Relaxed structures: Sn2Sc2Te5

In Sn2Sc2Te5, every Te atom was replaced by S or Se. Each began in the structure of Sn2Sc2Te5, and the atoms and the lattice relaxed within its symmetry.

Sn2Sc2Te5 (P-3m1), relaxed in LDA (CP2K):
{"group": "P-3m1", "cell": {"a": 4.209, "c": 17.291}, "sites": [["Sc", "2c", 0, 0, 0.3257], ["Sn", "2d", "1/3", "2/3", 0.1088], ["Te", "1a", 0, 0, 0], ["Te", "2d", "1/3", "2/3", 0.4084], ["Te", "2d", "1/3", "2/3", 0.779]]}

Sn2Sc2S5 (P-3m1), relaxed in rVV10 (our DFT code):
{"group": "P-3m1", "cell": {"a": 3.908, "c": 15.949}, "sites": [["S", "1a", 0, 0, 0], ["S", "2d", "1/3", "2/3", 0.4048], ["S", "2d", "1/3", "2/3", 0.7705], ["Sc", "2c", 0, 0, 0.3344], ["Sn", "2d", "1/3", "2/3", 0.1136]]}

Sn2Sc2S5 (P-3m1), relaxed in LDA (CP2K):
{"group": "P-3m1", "cell": {"a": 3.783, "c": 15.508}, "sites": [["S", "1a", 0, 0, 0], ["S", "2d", "1/3", "2/3", 0.4068], ["S", "2d", "1/3", "2/3", 0.7706], ["Sc", "2c", 0, 0, 0.3335], ["Sn", "2d", "1/3", "2/3", 0.113]]}

Sn2Sc2Se5 (P-3m1), relaxed in rVV10 (our DFT code):
{"group": "P-3m1", "cell": {"a": 4.071, "c": 16.653}, "sites": [["Sc", "2c", 0, 0, 0.3321], ["Se", "1a", 0, 0, 0], ["Se", "2d", "1/3", "2/3", 0.4069], ["Se", "2d", "1/3", "2/3", 0.7727], ["Sn", "2d", "1/3", "2/3", 0.1123]]}

Sn2Sc2Se5 (P-3m1), relaxed in rev-vdW-DF2 (VASP):
{"group": "P-3m1", "cell": {"a": 4.017, "c": 16.536}, "sites": [["Sc", "2c", 0, 0, 0.3303], ["Se", "1a", 0, 0, 0], ["Se", "2d", "1/3", "2/3", 0.4062], ["Se", "2d", "1/3", "2/3", 0.774], ["Sn", "2d", "1/3", "2/3", 0.1117]]}

Sn2Sc2Se5 (P-3m1), relaxed in LDA (CP2K):
{"group": "P-3m1", "cell": {"a": 3.946, "c": 16.198}, "sites": [["Sc", "2c", 0, 0, 0.3297], ["Se", "1a", 0, 0, 0], ["Se", "2d", "1/3", "2/3", 0.4065], ["Se", "2d", "1/3", "2/3", 0.775], ["Sn", "2d", "1/3", "2/3", 0.111]]}
